Relaxed structures: Pmn21 AgCu2PS4(110) on R-3m RbTbS2(10-11)

2 cells of AgCu2PS4(110) on 4 of RbTbS2(10-11), with [1-10] along [2-31-1]; the film is strained by +3.9% and −0.3% in the plane and −1.6% along its normal. The learned potential PET-MAD placed the film on the substrate, for up to three pairs of terminations. DFT then relaxed up to 6 Å on each side of the interface, with the rest of the substrate held and the rest of the film rigid, and the same atoms of each slab alone.

The interface (16 Ag, 32 Cu, 16 P, 24 Rb, 112 S and 24 Tb atoms), relaxed in r2SCAN+rVV10:
224
Lattice="-6.0929 -7.6996 0 10.1549 -7.6996 0 0 0 53.76" pbc="T T F"
Rb -2.056 -10.567 6.635
Rb 6.068 -10.567 6.635
S -4.03 -8.286 7.637
S 4.093 -8.286 7.637
S -0.032 -8.341 7.671
S 8.092 -8.341 7.671
Tb 4.049 -14.72 8.734
Tb 2.018 -7.02 8.734
Tb -2.021 -6.959 8.78
Tb 6.103 -6.959 8.78
S 2.049 -12.943 9.52
S -4.08 -5.176 9.456
S 0.018 -5.244 9.52
S 4.044 -5.176 9.456
Rb 0.056 -10.453 10.194
Rb 4.008 -10.436 10.171
Rb -1.975 -2.753 10.194
Rb 1.978 -2.737 10.171
S -2.043 -7.94 11.225
S 2.044 -7.937 11.212
S 6.081 -7.94 11.225
S 0.013 -0.237 11.212
Tb -4.064 -6.225 12.065
Tb 0.004 -6.247 12.076
Tb 4.06 -6.225 12.065
Tb 8.128 -6.247 12.076
S 4.062 -12.321 12.991
S -2.031 -4.621 12.991
S 2.031 -4.621 12.991
S 6.093 -4.621 12.991
Rb -2.031 -9.842 13.795
Rb 2.031 -9.842 13.795
Rb 6.093 -9.842 13.795
Rb 0 -2.143 13.795
S -4.062 -7.364 14.6
S 0 -7.364 14.6
S 4.062 -7.364 14.6
S 8.124 -7.364 14.6
Tb 4.062 -13.424 15.534
Tb -2.031 -5.725 15.534
Tb 2.031 -5.725 15.534
Tb 6.093 -5.725 15.534
S 2.031 -11.785 16.467
S 6.093 -11.785 16.467
S 0 -4.085 16.467
S 4.062 -4.085 16.467
Rb 0 -9.307 17.272
Rb 4.062 -9.307 17.272
Rb 8.124 -9.307 17.272
Rb 2.031 -1.607 17.272
S 4.062 -14.528 18.076
S -2.031 -6.829 18.076
S 2.031 -6.829 18.076
S 6.093 -6.829 18.076
Tb 2.031 -12.889 19.01
Tb -4.062 -5.189 19.01
Tb 0 -5.189 19.01
Tb 4.062 -5.189 19.01
S 0 -11.249 19.944
S 4.062 -11.249 19.944
S -2.031 -3.55 19.944
S 2.031 -3.55 19.944
Rb -2.031 -8.771 20.749
Rb 2.031 -8.771 20.749
Rb 6.093 -8.771 20.749
Rb 0 -1.071 20.749
S -4.062 -6.293 21.553
S 0 -6.293 21.553
S 4.062 -6.293 21.553
S 8.124 -6.293 21.553
Tb 4.066 -12.373 22.483
Tb -2.034 -4.68 22.507
Tb 2.023 -4.667 22.477
Tb 6.083 -4.675 22.462
S -2.034 -10.676 23.324
S 2.027 -10.642 23.263
S 6.094 -10.7 23.4
S -0.019 -2.975 23.373
Rb -4.119 -8.157 24.333
Rb 8.124 -8.197 24.287
Rb 4.061 -8.093 24.315
Rb 0.023 -8.162 24.355
S 1.991 -5.704 25.022
S 6.146 -5.734 25.028
S 4.008 -13.39 25.109
S -2.04 -5.689 25.12
Tb 1.976 -11.546 25.709
Tb 4.049 -3.997 25.775
Tb 6.034 -11.664 25.897
Tb 0.062 -3.932 25.854
S 4.006 -10.1 26.651
S -0.055 -10.308 26.787
S 2.074 -2.545 26.794
S 8.127 -10.17 26.928
Rb -2.118 -7.962 27.693
Rb 7.878 -7.114 27.95
Ag 4.453 -10.463 29.03
S 6.351 -12.134 29.109
S 1.273 -8.174 29.149
Cu -2.028 -2.962 29.15
S 0.012 -3.957 29.5
S 5.014 -7.946 29.551
Ag -0.224 -6.374 29.863
Cu 3.008 -7.07 30.048
S 4.154 -14.342 30.413
S -0.887 -10.447 30.363
S 2.552 -10.783 30.703
P 0.896 -9.459 30.707
P -4.208 -5.631 30.714
S -2.575 -6.983 30.796
S 7.838 -9.097 30.917
Cu 2.511 -12.978 31.044
S 2.863 -5.109 31.043
Cu -2.573 -9.202 31.073
P 6.109 -7.949 31.271
P 1.048 -4.042 31.272
S 6.609 -5.955 31.712
S 1.501 -2.076 31.763
Cu 4.898 -4.446 31.882
Cu -0.343 -0.703 31.862
Cu 4.039 -10.788 32.447
S 5.82 -12.246 32.483
S 0.769 -8.424 32.525
Cu -0.998 -6.94 32.506
S 4.935 -8.673 32.835
Ag 2.97 -7.041 32.831
S -0.147 -4.795 32.826
Ag -2.114 -3.191 32.788
S 3.858 -15.083 33.916
Ag 1.87 -13.523 33.921
S -1.207 -11.209 33.945
Ag -3.203 -9.674 33.941
Cu -4.439 -6.057 34.235
S 2.636 -11.093 34.278
Cu 0.659 -9.922 34.265
S -2.441 -7.244 34.278
Cu 5.88 -8.432 34.89
Cu 0.803 -4.582 34.89
S 7.783 -9.724 35.095
S 2.706 -5.874 35.095
P 4.507 -4.89 35.448
P -0.57 -1.04 35.448
S 6.058 -6.272 35.611
S 0.981 -2.422 35.611
S 5.445 -12.185 35.91
S 0.368 -8.335 35.91
P 3.704 -11.051 36.06
P -1.373 -7.201 36.06
S 4.225 -9.067 36.407
S -0.852 -5.218 36.407
Cu 2.458 -7.596 36.615
Cu -2.619 -3.746 36.615
S 9.387 -7.702 37.232
Cu 7.697 -6.136 37.232
S 4.309 -3.852 37.232
Cu 2.62 -2.287 37.232
S 2.46 -11.754 37.569
Ag 0.415 -10.254 37.598
S -2.618 -7.904 37.569
Ag -4.662 -6.404 37.598
S 7.488 -10.473 38.682
Ag 5.476 -8.935 38.665
S 2.411 -6.623 38.682
Ag 0.399 -5.085 38.665
S 6.267 -6.506 39.021
Cu 4.279 -5.33 39.01
S 1.19 -2.656 39.021
Cu -0.799 -1.48 39.01
Cu 3.418 -11.544 39.633
Cu -1.66 -7.694 39.633
S 5.321 -12.835 39.839
S 0.243 -8.986 39.839
P 2.045 -8.002 40.192
P -3.033 -4.152 40.192
S 3.596 -9.384 40.355
S -1.482 -5.534 40.355
S 9.076 -7.597 40.653
S 3.998 -3.747 40.653
P 7.335 -6.463 40.804
P 2.257 -2.613 40.804
S 1.763 -12.179 41.15
S -3.314 -8.329 41.15
Cu -0.004 -10.708 41.358
Cu -5.082 -6.858 41.358
S 6.925 -10.814 41.976
Cu 5.235 -9.248 41.975
S 1.847 -6.964 41.976
Cu 0.157 -5.399 41.975
S 6.094 -7.165 42.312
Ag 4.051 -5.702 42.312
S 1.017 -3.315 42.312
Ag -1.026 -1.852 42.312
S 5.098 -13.559 43.402
Ag 2.996 -12.095 43.391
S 0.021 -9.709 43.402
Ag -2.081 -8.245 43.391
S 3.835 -9.66 43.78
Cu 1.885 -8.384 43.819
S -1.243 -5.81 43.78
Cu -3.192 -4.534 43.819
Cu 6.971 -6.879 44.368
Cu 1.894 -3.03 44.368
S 8.925 -8.115 44.476
S 3.847 -4.265 44.476
P -0.436 -11.04 44.945
P -5.514 -7.19 44.945
S 1.078 -12.471 45.224
S -4 -8.621 45.224
Cu 3.717 -6.328 45.245
Cu -1.36 -2.478 45.245
S 6.651 -10.736 45.56
P 4.919 -9.538 45.574
S 1.573 -6.886 45.56
P -0.159 -5.688 45.574
S 5.425 -7.577 45.919
S 0.348 -3.728 45.919
Cu 3.034 -12.068 46.185
Cu -2.043 -8.218 46.185
Ag 1.605 -9.235 46.619
Ag -3.472 -5.385 46.619
S 4.318 -13.863 46.69
S -0.759 -10.013 46.69
S 3.791 -10.196 47.162
S -1.286 -6.346 47.162

The strained slab of Pmn21 AgCu2PS4(110) alone (16 Ag, 32 Cu, 16 P and 64 S atoms), relaxed in r2SCAN+rVV10:
128
Lattice="-6.0929 -7.6996 0 10.1549 -7.6996 0 0 0 32" pbc="T T F"
S 6.339 -12.07 6.98
S 1.262 -8.22 6.98
S 5.044 -7.855 7.413
S -0.033 -4.005 7.413
Ag 4.721 -10.316 7.513
Ag -0.356 -6.466 7.513
Cu 2.983 -7.107 7.919
Cu -2.094 -3.257 7.919
S 4.168 -14.322 8.182
S -0.909 -10.472 8.182
S 2.484 -10.839 8.572
P 0.86 -9.477 8.555
S -2.593 -6.989 8.572
P -4.217 -5.628 8.555
Cu 2.476 -13.052 8.856
Cu -2.601 -9.202 8.856
S 7.891 -8.989 8.925
S 2.813 -5.14 8.925
P 6.1 -7.905 9.174
P 1.023 -4.056 9.174
S 6.577 -5.934 9.632
S 1.5 -2.084 9.632
Cu 4.847 -4.421 9.74
Cu -0.23 -0.571 9.74
Cu 4.009 -10.8 10.304
Cu -1.068 -6.95 10.304
S 5.792 -12.27 10.358
S 0.714 -8.42 10.358
S 4.903 -8.67 10.709
Ag 2.922 -7.07 10.714
S -0.174 -4.82 10.709
Ag -2.155 -3.22 10.714
S 3.859 -15.042 11.809
Ag 1.871 -13.503 11.806
S -1.218 -11.192 11.809
Ag -3.206 -9.653 11.806
S 2.625 -11.073 12.146
Cu 0.649 -9.895 12.123
S -2.453 -7.223 12.146
Cu -4.428 -6.045 12.123
Cu 5.868 -8.412 12.758
Cu 0.791 -4.562 12.758
S 7.771 -9.703 12.963
S 2.694 -5.853 12.963
P 4.496 -4.869 13.316
P -0.582 -1.02 13.316
S 6.047 -6.252 13.479
S 0.969 -2.402 13.479
S 5.434 -12.164 13.777
S 0.356 -8.315 13.777
P 3.692 -11.03 13.928
P -1.385 -7.181 13.928
S 4.214 -9.047 14.274
S -0.864 -5.197 14.274
Cu 2.447 -7.576 14.482
Cu -2.631 -3.726 14.482
S 9.375 -7.681 15.1
Cu 7.686 -6.116 15.1
S 4.298 -3.832 15.1
Cu 2.608 -2.266 15.1
S 2.448 -11.733 15.437
S -2.629 -7.883 15.437
Ag 0.404 -10.233 15.466
Ag -4.674 -6.384 15.466
S 7.477 -10.453 16.55
Ag 5.465 -8.915 16.532
S 2.399 -6.603 16.55
Ag 0.387 -5.065 16.532
S 6.255 -6.485 16.889
Cu 4.267 -5.31 16.877
S 1.178 -2.635 16.889
Cu -0.81 -1.46 16.877
Cu 3.406 -11.524 17.501
Cu -1.672 -7.674 17.501
S 5.309 -12.815 17.707
S 0.231 -8.965 17.707
P 2.033 -7.981 18.06
P -3.044 -4.131 18.06
S 3.584 -9.364 18.222
S -1.493 -5.514 18.222
S 9.064 -7.577 18.521
S 3.987 -3.727 18.521
P 7.323 -6.443 18.671
P 2.245 -2.593 18.671
S 1.751 -12.159 19.018
S -3.326 -8.309 19.018
Cu -0.016 -10.687 19.226
Cu -5.093 -6.838 19.226
S 6.913 -10.793 19.843
Cu 5.223 -9.228 19.843
S 1.835 -6.943 19.843
Cu 0.146 -5.378 19.843
S 6.083 -7.145 20.18
Ag 4.04 -5.682 20.18
S 1.005 -3.295 20.18
Ag -1.038 -1.832 20.18
S 5.087 -13.538 21.27
Ag 2.984 -12.074 21.259
S 0.009 -9.688 21.27
Ag -2.093 -8.224 21.259
S 3.823 -9.639 21.648
S -1.254 -5.789 21.648
Cu 1.873 -8.363 21.686
Cu -3.204 -4.513 21.686
Cu 6.959 -6.859 22.236
Cu 1.882 -3.009 22.236
S 8.913 -8.095 22.344
S 3.836 -4.245 22.344
P -0.448 -11.019 22.812
P -5.525 -7.17 22.812
S 1.066 -12.45 23.092
S -4.011 -8.6 23.092
Cu 3.706 -6.308 23.112
Cu -1.372 -2.458 23.112
S 6.639 -10.715 23.428
P 4.907 -9.518 23.442
S 1.562 -6.866 23.428
P -0.17 -5.668 23.442
S 5.414 -7.557 23.787
S 0.336 -3.707 23.787
Cu 3.022 -12.048 24.052
Cu -2.055 -8.198 24.052
Ag 1.593 -9.214 24.486
Ag -3.484 -5.364 24.486
S 4.307 -13.843 24.558
S -0.771 -9.993 24.558
S 3.78 -10.176 25.029
S -1.298 -6.326 25.029
